Relaxed structures from a DFT study of a Si dangling bond (backed by three O) near the interface of SiO2 on Si(111)

They can include metastable forms and reference structures, such as a clean host or a free molecule. Learned potentials proposed many of the starting structures, and made any amorphous part.

A reaction's end (H7O85Si182, net moment 1 μB), relaxed in r2SCAN:
274
Lattice="11.5491 0 0 0 13.3358 0 -0.2515 0.7446 30.4363" pbc="T T T"
Si 7.601 0.2 0.64
Si 9.533 3.626 0.559
Si 11.43 0.287 0.697
Si 1.947 3.452 0.735
Si 0.02 6.899 0.722
Si 3.74 6.932 0.727
Si 1.844 10.276 0.711
Si 5.588 10.337 0.694
Si 9.579 10.263 0.666
Si 3.773 0.39 0.773
Si 5.664 3.599 0.806
Si 7.605 6.852 0.837
Si 7.578 9.168 1.333
Si 7.636 2.462 1.384
Si 11.449 2.512 1.44
Si 1.842 12.521 1.426
Si 1.885 5.718 1.48
Si 9.6 5.809 1.478
Si 3.739 9.15 1.519
Si 11.483 9.136 1.478
Si 5.665 12.526 1.504
Si 9.532 12.473 1.472
Si 5.647 5.817 1.569
Si 3.811 2.501 1.744
Si 7.61 9.159 3.74
Si 7.64 2.471 3.777
Si 11.466 2.496 3.816
Si 1.867 5.774 3.844
Si 9.581 5.804 3.833
Si 11.472 9.141 3.83
Si 1.843 12.498 3.802
Si 9.541 12.48 3.826
Si 5.678 5.821 3.901
Si 3.766 9.15 3.862
Si 5.686 12.5 3.857
Si 3.787 2.488 4.035
Si 9.549 1.369 4.606
Si 7.635 4.697 4.591
Si 11.483 4.697 4.645
Si 1.842 8.014 4.609
Si 9.528 8.043 4.587
Si 5.706 8.058 4.623
Si 3.755 11.383 4.628
Si 7.614 11.362 4.597
Si 11.472 11.372 4.601
Si 1.82 1.363 4.653
Si 5.738 1.368 4.671
Si 3.772 4.72 4.721
Si 1.832 1.359 7.011
Si 5.727 1.362 7.014
Si 9.551 1.368 6.969
Si 3.78 4.713 7.048
Si 7.639 4.705 6.953
Si 11.484 4.703 6.993
Si 1.852 8.026 6.964
Si 9.543 8.04 6.961
Si 5.712 8.052 6.981
Si 3.768 11.377 6.989
Si 7.629 11.36 6.962
Si 11.473 11.371 6.961
Si 1.837 10.249 7.749
Si 7.641 0.239 7.771
Si 11.455 0.244 7.785
Si 3.778 0.263 7.784
Si 1.847 3.587 7.788
Si 5.725 3.595 7.764
Si 9.551 3.592 7.751
Si 3.781 6.942 7.776
Si 7.625 6.926 7.766
Si 11.474 6.932 7.757
Si 5.701 10.27 7.77
Si 9.553 10.259 7.763
Si 1.856 3.592 10.135
Si 5.737 3.594 10.108
Si 9.557 3.597 10.101
Si -0.057 6.933 10.118
Si 3.787 6.932 10.123
Si 7.63 6.93 10.133
Si 1.835 10.242 10.104
Si 5.709 10.268 10.128
Si 9.561 10.263 10.131
Si 7.637 13.575 10.124
Si 11.457 13.579 10.144
Si 3.782 0.262 10.151
Si -0.084 2.48 10.889
Si 3.805 2.511 10.892
Si 7.652 2.462 10.889
Si 1.867 5.815 10.915
Si 5.698 5.804 10.912
Si 9.568 5.824 10.884
Si -0.082 9.139 10.948
Si 3.77 9.155 10.883
Si 7.638 9.161 10.916
Si 1.842 12.457 10.888
Si 5.711 12.481 10.936
Si 9.533 12.473 10.965
Si -0.072 2.483 13.232
Si 3.825 2.537 13.239
Si 7.671 2.458 13.238
Si 9.591 5.827 13.231
Si 3.769 9.153 13.224
Si 1.838 12.44 13.234
Si 1.885 5.814 13.278
Si 5.697 5.793 13.272
Si -0.09 9.13 13.327
Si 7.648 9.164 13.278
Si 5.712 12.483 13.303
Si 9.513 12.482 13.34
Si 1.894 1.366 13.849
Si 7.673 4.692 13.939
Si 5.703 8.042 13.949
Si 5.724 1.399 14.026
Si -0.047 4.7 14.028
Si 3.773 11.355 14.036
Si 9.582 1.384 14.118
Si 1.874 8.033 14.063
Si 9.519 8.007 14.129
Si -0.111 11.368 14.08
Si 3.777 4.724 14.184
Si 7.596 11.351 14.189
Si 1.94 1.344 16.133
Si 7.706 4.657 16.254
Si 5.702 8.041 16.264
Si 5.727 1.409 16.37
Si -0.011 4.714 16.378
Si 1.892 8.036 16.42
Si 3.746 11.342 16.386
Si 11.385 11.361 16.441
Si 9.619 1.408 16.51
Si 9.486 7.942 16.523
Si 3.785 4.73 16.63
Si 7.556 11.331 16.61
Si 3.809 13.584 17.043
Si 1.775 10.273 17.118
Si 0.08 13.623 17.078
Si 1.825 3.455 17.153
Si 5.813 3.639 17.16
Si 9.627 3.677 17.248
Si 7.458 6.79 17.158
Si -0.032 6.928 17.18
Si 7.625 13.643 17.169
Si 3.866 7.045 17.31
Si 5.567 10.152 17.282
Si 9.494 10.158 17.303
H 3.759 13.624 18.523
O 0.551 0.466 18.66
O 1.539 3.007 18.734
O 6.923 6.474 18.713
O 7.454 0.537 18.793
O 6.155 3.875 18.768
O 1.661 10.309 18.753
O 9.742 3.906 18.889
O 4.162 7.427 18.914
O 5.266 9.841 18.897
O 9.537 9.925 18.948
Si 0.178 6.821 19.51
Si 1.206 1.649 19.556
Si 6.57 5.177 19.652
H 1.222 5.835 19.877
Si 4.565 8.71 19.86
O 10.266 6.274 20.058
O 0.616 8.281 20.128
O 8.004 11.686 20.097
Si 9.53 4.823 20.222
Si 1.641 9.549 20.172
Si 8.043 13.295 20.165
O 2.544 1.11 20.283
Si 8.924 10.387 20.369
O 9.548 13.817 20.378
O 7.936 4.912 20.471
O 3.167 9.166 20.531
O 0.135 1.945 20.724
O 5.314 5.383 20.665
O 5.564 8.477 21.137
O 8.015 9.262 21.082
O 1.174 10.628 21.271
Si 10.673 0.908 21.448
O 10.113 10.732 21.382
O 7.17 13.815 21.382
O 10.133 4.157 21.544
O 4.76 1.417 21.571
Si 3.163 1.482 21.719
O -0.073 12.917 21.895
Si -0.077 11.306 22.011
Si 6.725 9.169 22.058
O 2.711 2.978 22.159
Si 5.195 5.522 22.274
Si 6.03 0.89 22.402
O 1.387 6.778 22.586
O 6.296 10.634 22.602
O 10.078 1.779 22.687
O 6.644 6.106 22.672
O 3.945 6.456 22.747
Si 10.449 3.358 22.897
H 8.913 12.327 22.932
O 2.642 13.789 22.865
H 0.585 7.156 22.954
O 5.123 4.111 23.063
O 0.435 3.506 23.281
O 5.581 12.993 23.317
O 6.622 2.018 23.381
H 9.088 12.88 23.394
O 7.107 8.418 23.463
Si 1.999 3.413 23.555
Si 2.566 6.347 23.615
O -0.019 10.874 23.555
Si 6.018 11.565 23.892
Si 7.022 6.9 24.012
Si 5.992 3.281 24.14
O 9.679 4.008 24.144
O 2.499 4.819 24.113
Si 2.254 0.715 24.424
O 8.42 6.338 24.635
O 2.329 2.304 24.684
O 0.73 13.604 24.684
O 7.207 4.077 24.813
O 4.787 11.048 24.794
O 7.295 11.716 24.885
O 5.784 6.622 25.045
O 2.378 7.183 24.999
Si 0.691 10.593 24.965
O 2.272 10.888 24.95
Si 8.632 4.772 25.073
O 0.554 9.028 25.291
O 5.016 2.848 25.353
O 3.288 13.253 25.374
Si 3.522 11.664 25.588
Si 11.074 13.069 25.639
Si 1.462 7.954 26.085
O -0.011 11.553 26.065
Si 7.521 11.979 26.465
O 9.072 4.668 26.625
Si 5.717 6.274 26.632
O 7.516 13.554 26.823
Si 5.076 3.253 26.919
O 0.344 7.132 26.95
O 8.927 11.3 26.901
O 5.779 4.712 27.029
O 10.923 13.977 26.96
O 7.026 7.036 27.153
O 2.46 8.614 27.182
O 3.741 11.437 27.178
O 4.346 6.809 27.265
O 6.352 11.278 27.302
O 3.615 3.314 27.579
O 5.907 2.131 27.72
O 8.475 2.422 27.818
O 10.925 3.171 27.802
O 10.627 9.373 27.79
O 1.549 1.767 27.92
Si 9.409 3.724 27.897
Si 7.295 1.354 27.953
Si -0.05 1.675 28.047
Si 3.745 8.093 28.019
O 4.886 9.23 28.04
Si 4.995 10.84 28.015
O 9.464 7.05 28.078
Si 10.904 7.784 28.065
Si 9.307 10.274 28.089
Si 7.965 7.625 28.289
O 8.066 9.238 28.259
Si 2.678 2.629 28.689
O 9.213 4.451 29.335
O 7.303 0.719 29.438
O 11.064 1.098 29.491
O 0.01 7.605 29.525
O 3.353 7.687 29.521
O 9.475 11.113 29.457
O 5.023 11.366 29.532
O 3.51 1.573 29.608
O 1.974 3.807 29.576
O 7.274 7.207 29.672
H 1.613 10.972 29.655
H 5.247 4.36 29.761

A reaction's end (H7O85Si182, net moment 1 μB), relaxed in r2SCAN:
274
Lattice="11.5491 0 0 0 13.3358 0 -0.2515 0.7446 30.4363" pbc="T T T"
Si 7.613 0.191 0.637
Si 9.541 3.617 0.551
Si 11.439 0.275 0.682
Si 1.955 3.444 0.729
Si 0.031 6.891 0.724
Si 3.753 6.924 0.729
Si 1.853 10.267 0.707
Si 5.608 10.328 0.681
Si 9.589 10.255 0.663
Si 3.78 0.381 0.768
Si 5.672 3.59 0.804
Si 7.615 6.845 0.832
Si 7.591 9.159 1.336
Si 7.645 2.454 1.381
Si 11.457 2.5 1.429
Si 1.849 12.512 1.422
Si 1.896 5.709 1.479
Si 9.608 5.799 1.473
Si 3.753 9.145 1.509
Si 11.492 9.128 1.477
Si 5.674 12.517 1.496
Si 9.543 12.465 1.469
Si 5.659 5.807 1.568
Si 3.819 2.491 1.741
Si 7.618 9.149 3.741
Si 7.646 2.462 3.774
Si 11.472 2.485 3.809
Si 1.874 5.764 3.843
Si 9.587 5.794 3.829
Si 11.479 9.132 3.829
Si 1.849 12.489 3.799
Si 9.549 12.471 3.824
Si 5.686 5.811 3.901
Si 3.776 9.143 3.855
Si 5.692 12.49 3.851
Si 3.793 2.478 4.031
Si 9.555 1.36 4.603
Si 7.642 4.687 4.591
Si 11.489 4.686 4.641
Si 1.851 8.006 4.605
Si 5.713 8.049 4.622
Si 9.535 8.033 4.586
Si 3.761 11.374 4.625
Si 7.621 11.353 4.595
Si 11.479 11.363 4.601
Si 1.825 1.353 4.651
Si 5.744 1.358 4.667
Si 3.78 4.71 4.72
Si 1.836 1.349 7.01
Si 5.731 1.352 7.012
Si 9.556 1.359 6.967
Si 3.784 4.702 7.047
Si 7.643 4.695 6.954
Si 11.488 4.692 6.99
Si 1.858 8.017 6.961
Si 5.716 8.042 6.98
Si 9.548 8.03 6.96
Si 3.772 11.367 6.987
Si 7.633 11.351 6.96
Si 11.477 11.361 6.962
Si 1.841 10.238 7.749
Si 7.645 0.229 7.77
Si 11.459 0.235 7.785
Si 3.782 0.253 7.784
Si 1.851 3.577 7.787
Si 5.729 3.584 7.764
Si 9.555 3.582 7.752
Si 3.785 6.932 7.775
Si 7.629 6.916 7.767
Si 11.479 6.921 7.755
Si 9.556 10.249 7.763
Si 5.705 10.261 7.769
Si 1.857 3.58 10.135
Si 5.738 3.583 10.11
Si 9.559 3.587 10.102
Si -0.055 6.922 10.117
Si 3.789 6.921 10.123
Si 7.631 6.92 10.136
Si 1.838 10.231 10.105
Si 5.711 10.257 10.129
Si 9.562 10.253 10.132
Si 7.639 13.565 10.123
Si 11.457 13.568 10.145
Si 3.784 0.252 10.152
Si -0.084 2.469 10.892
Si 3.806 2.501 10.893
Si 7.653 2.452 10.891
Si 1.869 5.804 10.915
Si 5.699 5.794 10.915
Si 9.57 5.814 10.887
Si -0.082 9.128 10.947
Si 3.772 9.144 10.884
Si 7.638 9.15 10.921
Si 1.844 12.446 10.887
Si 5.713 12.47 10.938
Si 9.533 12.463 10.966
Si 7.671 2.447 13.24
Si -0.075 2.471 13.236
Si 3.824 2.527 13.241
Si 9.59 5.817 13.235
Si 3.77 9.141 13.225
Si 1.837 12.43 13.234
Si 1.885 5.802 13.279
Si 5.696 5.783 13.277
Si -0.092 9.118 13.327
Si 7.646 9.154 13.285
Si 5.714 12.471 13.306
Si 9.51 12.471 13.343
Si 1.892 1.355 13.851
Si 7.671 4.681 13.942
Si 5.723 1.388 14.027
Si -0.048 4.688 14.031
Si 5.701 8.03 13.958
Si 3.773 11.344 14.034
Si 9.579 1.371 14.126
Si 1.873 8.021 14.061
Si 9.518 7.998 14.136
Si -0.113 11.357 14.076
Si 3.776 4.713 14.19
Si 7.596 11.34 14.201
Si 1.934 1.332 16.135
Si 7.702 4.645 16.257
Si 5.697 8.029 16.276
Si 5.721 1.398 16.37
Si -0.014 4.7 16.38
Si 1.888 8.024 16.417
Si 3.744 11.331 16.382
Si 11.381 11.349 16.435
Si 9.611 1.394 16.521
Si 9.482 7.932 16.533
Si 3.779 4.719 16.639
Si 7.555 11.318 16.629
Si 3.804 13.571 17.041
Si 1.772 10.262 17.109
Si 0.073 13.608 17.078
Si 1.819 3.439 17.161
Si 5.808 3.626 17.163
Si 9.623 3.665 17.25
Si 7.453 6.777 17.167
Si -0.035 6.915 17.179
Si 7.612 13.634 17.185
Si 3.857 7.036 17.319
Si 5.56 10.142 17.29
Si 9.499 10.147 17.319
H 3.759 13.607 18.521
O 1.526 2.986 18.74
O 6.92 6.455 18.722
O 1.655 10.3 18.743
O 0.548 13.777 18.66
O 7.422 0.532 18.81
O 6.156 3.855 18.771
O 9.74 3.896 18.891
O 4.137 7.425 18.925
O 5.241 9.837 18.904
O 9.573 9.922 18.968
Si 0.164 6.816 19.51
Si 1.2 1.624 19.559
Si 6.568 5.156 19.658
H 1.202 5.83 19.894
Si 4.536 8.711 19.868
O 10.245 6.275 20.045
O 0.596 8.279 20.124
O 7.984 11.657 20.06
Si 9.528 4.816 20.221
Si 1.614 9.552 20.166
Si 8.034 13.264 20.162
O 2.543 1.085 20.276
Si 8.91 10.37 20.374
O 9.547 13.777 20.352
O 7.934 4.888 20.48
O 3.14 9.174 20.541
O 0.128 1.909 20.729
O 5.309 5.358 20.668
O 5.534 8.475 21.145
O 7.991 9.231 21.054
O 1.115 10.639 21.243
Si 10.642 0.892 21.444
O 10.047 10.736 21.441
O 7.207 13.754 21.425
O 4.78 1.385 21.541
O 10.16 4.166 21.539
Si 3.181 1.459 21.703
Si 6.714 9.158 22.048
Si -0.119 11.293 22.032
O -0.137 12.906 21.952
O 2.731 2.957 22.14
Si 5.188 5.506 22.276
Si 6.038 0.868 22.399
O 1.38 6.811 22.594
O 6.313 10.633 22.588
O 10.011 1.778 22.653
O 6.636 6.095 22.667
O 3.936 6.438 22.745
Si 10.443 3.338 22.883
O 2.666 13.768 22.855
H 0.596 7.214 22.971
O 5.117 4.102 23.078
O 0.436 3.403 23.266
O 5.571 12.984 23.322
O 6.621 2.01 23.365
Si 2.004 3.38 23.533
O 7.096 8.408 23.454
Si 2.555 6.338 23.61
O -0.007 10.842 23.566
Si 6.045 11.561 23.882
Si 7.02 6.889 24.005
Si 6 3.267 24.14
O 9.703 4.013 24.136
O 2.455 4.805 24.08
Si 2.287 0.699 24.416
O 8.422 6.327 24.621
O 2.374 2.289 24.668
O 0.763 13.601 24.678
O 7.225 4.06 24.8
O 4.829 11.029 24.798
O 7.346 11.738 24.846
O 2.304 10.87 24.936
H 9.872 13.066 24.859
O 5.79 6.606 25.046
O 2.39 7.153 25.01
Si 0.721 10.58 24.972
Si 8.645 4.764 25.063
H 9.213 9.001 25.248
O 0.585 9.017 25.301
O 5.04 2.826 25.361
O 3.32 13.233 25.365
Si 3.554 11.644 25.58
Si 11.114 13.058 25.627
Si 1.484 7.936 26.094
O 0.028 11.552 26.062
Si 7.548 11.976 26.439
O 9.085 4.663 26.616
Si 5.734 6.257 26.633
O 7.521 13.546 26.817
Si 5.091 3.238 26.924
O 8.953 11.308 26.896
O 10.933 13.979 26.931
O 5.801 4.695 27.028
O 0.359 7.123 26.958
O 7.045 7.022 27.146
O 2.485 8.598 27.184
O 3.766 11.416 27.171
O 4.366 6.789 27.274
O 6.374 11.253 27.253
O 3.627 3.307 27.578
O 5.913 2.116 27.734
O 8.48 2.417 27.803
O 10.932 3.159 27.799
O 10.646 9.372 27.797
O 1.558 1.76 27.909
Si 9.417 3.716 27.888
Si 7.306 1.343 27.95
Si -0.042 1.66 28.031
Si 3.77 8.078 28.022
O 4.914 9.213 28.036
Si 5.03 10.822 27.997
O 9.477 7.048 28.081
Si 10.918 7.781 28.069
Si 9.322 10.272 28.082
O 8.079 9.237 28.242
Si 7.978 7.624 28.282
Si 2.684 2.621 28.683
O 9.218 4.441 29.327
O 7.329 14.043 29.434
O 11.075 1.075 29.475
O 0.023 7.599 29.528
O 3.373 7.678 29.523
O 9.479 11.106 29.454
O 5.078 11.354 29.511
O 3.513 1.563 29.603
O 1.982 3.8 29.57
O 7.282 7.213 29.664
H 1.618 10.964 29.65
H 5.255 4.354 29.759

A reaction's end (H7O85Si182, net moment 1 μB), relaxed in r2SCAN:
274
Lattice="11.5491 0 0 0 13.3358 0 -0.2515 0.7446 30.4363" pbc="T T T"
Si 9.538 3.626 0.569
Si 7.606 0.201 0.65
Si 11.434 0.287 0.706
Si 1.951 3.452 0.744
Si 0.025 6.899 0.731
Si 3.745 6.932 0.736
Si 1.848 10.276 0.72
Si 5.592 10.337 0.704
Si 9.584 10.263 0.676
Si 3.778 0.39 0.782
Si 5.668 3.599 0.815
Si 7.61 6.852 0.846
Si 7.583 9.168 1.343
Si 7.641 2.462 1.394
Si 11.454 2.511 1.449
Si 1.846 12.521 1.435
Si 1.889 5.718 1.489
Si 9.604 5.809 1.487
Si 3.744 9.15 1.528
Si 11.488 9.136 1.487
Si 5.669 12.526 1.514
Si 9.536 12.474 1.481
Si 5.652 5.817 1.578
Si 3.816 2.501 1.754
Si 7.615 9.159 3.749
Si 7.644 2.472 3.787
Si 11.471 2.496 3.826
Si 9.585 5.805 3.843
Si 11.477 9.141 3.84
Si 1.848 12.499 3.812
Si 9.546 12.481 3.836
Si 1.871 5.774 3.853
Si 5.683 5.821 3.911
Si 3.771 9.15 3.872
Si 5.69 12.5 3.867
Si 3.792 2.488 4.044
Si 9.553 1.369 4.615
Si 7.64 4.697 4.601
Si 1.847 8.015 4.619
Si 9.533 8.043 4.596
Si 5.711 8.058 4.633
Si 3.759 11.383 4.638
Si 7.619 11.362 4.607
Si 11.477 11.373 4.61
Si 1.825 1.363 4.663
Si 5.743 1.368 4.68
Si 3.777 4.72 4.731
Si 11.488 4.697 4.655
Si 1.838 1.36 7.021
Si 5.733 1.363 7.024
Si 9.557 1.369 6.978
Si 7.644 4.706 6.963
Si 11.49 4.703 7.003
Si 1.858 8.027 6.973
Si 9.549 8.041 6.97
Si 5.717 8.053 6.991
Si 3.773 11.377 6.999
Si 7.634 11.361 6.971
Si 11.478 11.371 6.971
Si 3.785 4.713 7.058
Si 7.647 0.239 7.781
Si 11.461 0.245 7.794
Si 3.783 0.263 7.794
Si 1.853 3.588 7.798
Si 5.73 3.595 7.774
Si 9.556 3.593 7.761
Si 3.787 6.943 7.785
Si 7.63 6.926 7.775
Si 11.479 6.933 7.766
Si 1.842 10.249 7.758
Si 5.706 10.271 7.779
Si 9.558 10.26 7.772
Si 1.862 3.592 10.144
Si 5.743 3.595 10.118
Si 9.563 3.598 10.11
Si -0.051 6.934 10.127
Si 3.793 6.933 10.132
Si 7.636 6.931 10.143
Si 1.841 10.242 10.114
Si 5.714 10.269 10.138
Si 9.567 10.264 10.14
Si 7.643 13.575 10.133
Si 3.788 0.263 10.161
Si 11.463 13.58 10.153
Si -0.078 2.481 10.899
Si 3.811 2.512 10.901
Si 7.657 2.463 10.899
Si 1.873 5.816 10.925
Si 5.704 5.805 10.922
Si 9.574 5.824 10.894
Si 3.776 9.156 10.893
Si 7.644 9.161 10.925
Si 1.848 12.457 10.897
Si 5.716 12.482 10.946
Si -0.076 9.14 10.957
Si 9.539 12.474 10.975
Si -0.065 2.484 13.242
Si 3.831 2.538 13.248
Si 7.678 2.459 13.247
Si 9.597 5.828 13.241
Si 3.776 9.154 13.233
Si 1.845 12.441 13.244
Si 1.891 5.816 13.288
Si 5.704 5.794 13.282
Si -0.083 9.131 13.337
Si 7.654 9.165 13.288
Si 5.718 12.484 13.312
Si 9.52 12.483 13.35
Si 1.901 1.367 13.859
Si 7.679 4.693 13.949
Si 5.73 1.401 14.036
Si -0.041 4.701 14.038
Si 5.71 8.043 13.958
Si 3.78 11.357 14.046
Si 9.589 1.386 14.128
Si 1.881 8.034 14.072
Si 9.526 8.008 14.139
Si -0.104 11.369 14.089
Si 3.784 4.726 14.194
Si 7.602 11.353 14.198
Si 1.947 1.346 16.143
Si 7.713 4.658 16.263
Si 5.709 8.043 16.273
Si 5.734 1.411 16.38
Si -0.004 4.715 16.387
Si 1.898 8.037 16.43
Si 3.753 11.344 16.396
Si 9.626 1.409 16.52
Si 9.493 7.943 16.532
Si 11.392 11.363 16.45
Si 3.792 4.732 16.64
Si 7.563 11.332 16.619
Si 1.782 10.274 17.128
Si 0.086 13.625 17.088
Si 3.816 13.585 17.052
Si 1.832 3.456 17.163
Si 5.819 3.64 17.17
Si 7.464 6.792 17.168
Si -0.026 6.929 17.19
Si 7.632 13.644 17.178
Si 9.634 3.678 17.258
Si 3.873 7.047 17.319
Si 5.574 10.153 17.29
Si 9.5 10.159 17.311
H 3.766 13.625 18.533
O 0.556 0.467 18.67
O 1.545 3.009 18.743
O 6.93 6.476 18.723
O 7.461 0.538 18.802
O 6.162 3.877 18.778
O 1.669 10.312 18.763
O 9.749 3.908 18.899
O 4.17 7.429 18.923
O 5.274 9.842 18.907
O 9.542 9.926 18.956
Si 0.186 6.823 19.521
Si 1.211 1.651 19.566
Si 6.577 5.179 19.661
H 1.229 5.838 19.888
Si 4.573 8.711 19.869
O 10.274 6.276 20.069
O 0.624 8.284 20.137
O 8.01 11.687 20.109
Si 9.537 4.825 20.232
Si 1.649 9.552 20.182
Si 8.049 13.297 20.176
O 2.549 1.112 20.293
Si 8.931 10.388 20.379
O 9.554 13.818 20.389
O 7.943 4.914 20.481
O 3.176 9.168 20.54
O 0.141 1.947 20.734
O 5.321 5.385 20.675
O 5.572 8.478 21.146
O 8.023 9.264 21.094
O 1.184 10.63 21.281
O 10.122 10.734 21.388
O 7.175 13.817 21.391
Si 10.68 0.91 21.458
O 4.765 1.419 21.581
O 10.139 4.158 21.554
Si 3.169 1.484 21.729
O -0.066 12.919 21.904
Si -0.07 11.308 22.02
Si 6.732 9.17 22.068
O 2.716 2.979 22.169
Si 5.201 5.523 22.283
Si 6.035 0.891 22.412
O 1.392 6.779 22.596
O 6.301 10.636 22.612
O 10.085 1.781 22.698
O 6.65 6.107 22.682
O 3.951 6.457 22.757
Si 10.454 3.359 22.907
H 8.92 12.323 22.934
O 2.647 13.79 22.875
H 0.592 7.159 22.964
O 5.129 4.112 23.072
O 0.441 3.508 23.292
O 5.586 12.994 23.325
O 6.628 2.018 23.391
H 9.088 12.873 23.403
O 7.113 8.419 23.473
Si 2.005 3.415 23.565
Si 2.572 6.348 23.624
O -0.014 10.875 23.564
Si 6.023 11.566 23.901
Si 7.027 6.901 24.022
Si 5.997 3.282 24.15
O 2.506 4.82 24.123
O 9.684 4.009 24.154
Si 2.259 0.717 24.434
O 8.425 6.338 24.646
O 2.334 2.306 24.694
O 0.735 13.605 24.693
O 7.212 4.078 24.824
O 4.792 11.049 24.803
O 7.299 11.718 24.895
O 2.383 7.184 25.008
Si 0.696 10.594 24.974
O 2.276 10.889 24.96
Si 8.637 4.773 25.083
O 5.789 6.623 25.055
O 0.559 9.03 25.3
O 5.021 2.849 25.362
O 3.294 13.254 25.384
Si 3.527 11.665 25.598
Si 11.079 13.07 25.648
Si 1.467 7.955 26.094
O -0.007 11.554 26.073
Si 7.526 11.979 26.475
O 9.077 4.669 26.636
Si 5.721 6.275 26.642
O 7.52 13.554 26.834
Si 5.08 3.254 26.928
O 8.931 11.3 26.911
O 5.783 4.713 27.039
O 0.349 7.133 26.958
O 10.927 13.978 26.969
O 7.03 7.037 27.162
O 2.464 8.615 27.191
O 3.745 11.438 27.187
O 4.35 6.81 27.274
O 6.356 11.279 27.312
O 3.619 3.314 27.589
O 5.911 2.132 27.729
O 8.48 2.422 27.828
O 10.93 3.171 27.812
O 10.632 9.374 27.799
O 1.554 1.766 27.929
Si 9.413 3.724 27.907
Si 7.299 1.355 27.963
Si 3.75 8.094 28.029
Si 5 10.841 28.025
Si -0.046 1.675 28.056
O 9.468 7.051 28.087
Si 10.909 7.784 28.074
O 4.89 9.231 28.051
Si 9.312 10.274 28.099
Si 7.97 7.626 28.299
O 8.071 9.239 28.27
Si 2.682 2.629 28.698
O 9.218 4.451 29.345
O 7.307 0.72 29.448
O 11.069 1.098 29.5
O 0.014 7.605 29.534
O 3.357 7.687 29.53
O 9.479 11.113 29.466
O 5.027 11.367 29.541
O 3.515 1.573 29.617
O 1.979 3.807 29.585
O 7.279 7.207 29.681
H 1.617 10.972 29.664
H 5.252 4.36 29.77
